Relaxed crystal structures

Ca2FeSbO6 (P21/c), relaxed in r2SCAN+U:
{"group": "P2_1/c", "cell": {"a": 5.429, "b": 5.559, "c": 9.441, "beta": 124.93}, "sites": [["Ca", "4e", 0.2373, 0.0496, 0.7494], ["Fe", "2a", 0, 0, 0], ["Sb", "2d", 0.5, 0, 0.5], ["O", "4e", 0.1593, 0.2024, 0.4534], ["O", "4e", 0.2522, 0.7081, 0.4517], ["O", "4e", 0.3434, 0.0284, 0.2525]]}

FeSb2O6 (P42/mnm), relaxed in r2SCAN+U:
{"group": "P4_2/mnm", "cell": {"a": 4.688, "c": 9.388}, "sites": [["Fe", "2a", 0, 0, 0], ["Sb", "4e", 0, 0, 0.3322], ["O", "4f", 0.312, 0.312, 0], ["O", "8j", 0.2999, 0.2999, 0.3254]]}

FeSbO4 (I41/a), relaxed in r2SCAN+U:
{"group": "I4_1/a", "origin": 2, "cell": {"a": 9.31, "c": 6.163}, "sites": [["Fe", "8c", 0, 0, 0], ["Sb", "8d", 0, 0, 0.5], ["O", "16f", 0.153, 0.1565, 0.9943], ["O", "16f", 0.1523, 0.15, 0.5042]]}

FeSbO4 (P21212), relaxed in r2SCAN+U:
{"group": "P2_12_12", "cell": {"a": 5.032, "b": 4.602, "c": 5.646}, "sites": [["Fe", "2a", 0, 0, 0.9322], ["Sb", "2b", 0, 0.5, 0.4006], ["O", "4c", 0.1731, 0.2773, 0.1419], ["O", "4c", 0.3292, 0.7401, 0.3656]]}
